Relaxed structures: P-6m2 GaSe(0001) on P63/mmc TlInS2(0001)

2 cells of GaSe(0001) on 2 of TlInS2(0001), with [1-210] along [2-1-10]; the film is strained by +2.2% and +2.2% in the plane and −1.3% along its normal. The learned potential PET-MAD placed the film on the substrate, for up to three pairs of terminations. DFT then relaxed up to 6 Å on each side of the interface, with the rest of the substrate held and the rest of the film rigid, and the same atoms of each slab alone.

The interface (16 Ga, 6 In, 12 S, 16 Se and 6 Tl atoms), relaxed in r2SCAN+rVV10:
56
Lattice="-1.9211 3.3274 0 -5.7632 -3.3274 0 0 0 67.2" pbc="T T F"
Tl -3.81 -2.198 7.082
S -5.748 -1.098 9.02
S -1.937 -1.115 9.057
In -3.823 0.012 10.477
In -0.019 -0.008 10.479
S -3.865 -2.229 11.918
S -1.905 1.121 11.923
Tl -5.763 -1.109 14.195
Tl -1.921 -1.109 14.195
S -3.842 -2.218 16.468
S -1.921 1.109 16.468
In -3.842 0 17.912
In 0 0 17.912
S -5.763 -1.109 19.356
S -1.921 -1.109 19.356
Tl -3.842 -2.218 21.628
Tl -1.921 1.109 21.628
S -5.756 -1.086 23.901
S -1.944 -1.103 23.89
In -3.837 0.026 25.318
In -0.027 0.007 25.344
S -3.86 -2.2 26.802
S -1.929 1.127 26.762
Tl -5.825 -1.105 28.659
Se -3.943 -2.147 31.692
Se -2.042 1.174 31.669
Ga -3.95 0.069 32.811
Ga -0.117 0.067 32.788
Ga -3.956 0.069 35.241
Ga -0.116 0.069 35.23
Se -3.956 -2.149 36.355
Se -2.035 1.179 36.355
Se -3.956 0.069 39.587
Se -0.114 0.069 39.587
Ga -5.878 -1.039 40.709
Ga -2.035 -1.039 40.709
Ga -5.877 -1.042 43.142
Ga -2.035 -1.042 43.142
Se -3.955 0.067 44.264
Se -0.113 0.067 44.264
Se -3.957 -2.146 47.499
Se -2.036 1.181 47.499
Ga -3.956 0.073 48.622
Ga -0.114 0.073 48.622
Ga -3.956 0.069 51.056
Ga -0.114 0.069 51.056
Se -3.956 -2.149 52.18
Se -2.035 1.179 52.18
Se -3.956 0.069 55.412
Se -0.114 0.069 55.412
Ga -5.877 -1.04 56.535
Ga -2.035 -1.04 56.535
Ga -5.877 -1.042 58.978
Ga -2.035 -1.042 58.978
Se -3.957 0.067 60.104
Se -0.115 0.067 60.104

The strained slab of P-6m2 GaSe(0001) alone (16 Ga and 16 Se atoms), relaxed in r2SCAN+rVV10:
32
Lattice="-1.9211 3.3274 0 -5.7632 -3.3274 0 0 0 43.2" pbc="T T F"
Se -3.967 -2.141 7.378
Se -2.046 1.187 7.376
Ga -3.968 0.077 8.504
Ga -0.127 0.077 8.504
Ga -3.966 0.075 10.948
Ga -0.124 0.074 10.948
Se -3.967 -2.143 12.074
Se -2.046 1.184 12.074
Se -3.967 0.075 15.306
Se -0.125 0.075 15.306
Ga -5.888 -1.033 16.428
Ga -2.046 -1.033 16.428
Ga -5.888 -1.036 18.862
Ga -2.046 -1.036 18.862
Se -3.966 0.073 19.984
Se -0.124 0.073 19.984
Se -3.967 -2.14 23.219
Se -2.046 1.187 23.219
Ga -3.967 0.079 24.341
Ga -0.125 0.079 24.341
Ga -3.967 0.075 26.776
Ga -0.125 0.075 26.776
Se -3.967 -2.143 27.899
Se -2.046 1.184 27.899
Se -3.967 0.075 31.132
Se -0.125 0.075 31.132
Ga -5.888 -1.034 32.255
Ga -2.046 -1.034 32.255
Ga -5.888 -1.036 34.698
Ga -2.046 -1.036 34.698
Se -3.968 0.073 35.824
Se -0.126 0.073 35.824

The interface (16 Ga, 6 In, 12 S, 16 Se and 6 Tl atoms), relaxed in r2SCAN+rVV10:
56
Lattice="-1.9211 3.3274 0 -5.7632 -3.3274 0 0 0 67.2" pbc="T T F"
Tl -3.81 -2.198 7.08
S -5.748 -1.098 9.018
S -1.937 -1.115 9.055
In -3.823 0.012 10.476
In -0.019 -0.008 10.477
S -3.865 -2.229 11.916
S -1.905 1.121 11.921
Tl -5.763 -1.109 14.193
Tl -1.921 -1.109 14.193
S -3.842 -2.218 16.466
S -1.921 1.109 16.466
In -3.842 0 17.91
In 0 0 17.91
S -5.763 -1.109 19.354
S -1.921 -1.109 19.354
Tl -3.842 -2.218 21.627
Tl -1.921 1.109 21.627
S -5.748 -1.099 23.9
S -1.934 -1.116 23.888
In -3.825 0.01 25.316
In -0.017 -0.007 25.344
S -3.846 -2.22 26.799
S -1.918 1.113 26.763
Tl -5.8 -1.133 28.658
Se -5.782 1.078 31.689
Se -1.958 1.066 31.667
Ga -3.867 -0.035 32.809
Ga -1.953 3.287 32.786
Ga -3.87 -0.039 35.239
Ga -1.95 3.287 35.227
Se -5.791 1.07 36.352
Se -1.949 1.07 36.352
Se -5.792 -1.144 39.587
Se -3.871 2.184 39.587
Ga -5.792 1.076 40.71
Ga -1.95 1.075 40.71
Ga -5.791 1.072 43.144
Ga -1.949 1.071 43.144
Se -5.792 -1.146 44.267
Se -3.871 2.181 44.267
Se -5.792 1.071 47.5
Se -1.95 1.071 47.5
Ga -3.871 -0.036 48.621
Ga -1.95 3.291 48.621
Ga -3.87 -0.04 51.055
Ga -1.949 3.288 51.055
Se -5.791 1.07 52.177
Se -1.949 1.07 52.177
Se -5.792 -1.144 55.412
Se -3.871 2.184 55.412
Ga -5.792 1.075 56.536
Ga -1.95 1.075 56.536
Ga -5.791 1.074 58.979
Ga -1.949 1.074 58.979
Se -5.792 -1.145 60.106
Se -3.871 2.182 60.106

The strained slab of P-6m2 GaSe(0001) alone (16 Ga and 16 Se atoms), relaxed in r2SCAN+rVV10:
32
Lattice="-1.9211 3.3274 0 -5.7632 -3.3274 0 0 0 43.2" pbc="T T F"
Se -5.792 1.066 7.376
Se -1.95 1.066 7.376
Ga -3.872 -0.043 8.501
Ga -1.951 3.284 8.501
Ga -3.87 -0.047 10.944
Ga -1.949 3.281 10.944
Se -5.791 1.063 12.071
Se -1.949 1.063 12.071
Se -5.793 -1.15 15.305
Se -3.872 2.177 15.305
Ga -5.792 1.069 16.428
Ga -1.95 1.069 16.428
Ga -5.792 1.065 18.863
Ga -1.95 1.065 18.863
Se -5.792 -1.153 19.986
Se -3.871 2.175 19.986
Se -5.792 1.065 23.218
Se -1.95 1.065 23.218
Ga -3.871 -0.043 24.34
Ga -1.95 3.285 24.34
Ga -3.871 -0.046 26.774
Ga -1.95 3.281 26.774
Se -5.791 1.063 27.896
Se -1.949 1.063 27.896
Se -5.793 -1.15 31.131
Se -3.872 2.177 31.131
Ga -5.792 1.068 32.255
Ga -1.95 1.068 32.255
Ga -5.792 1.067 34.698
Ga -1.95 1.067 34.698
Se -5.793 -1.152 35.824
Se -3.872 2.176 35.824
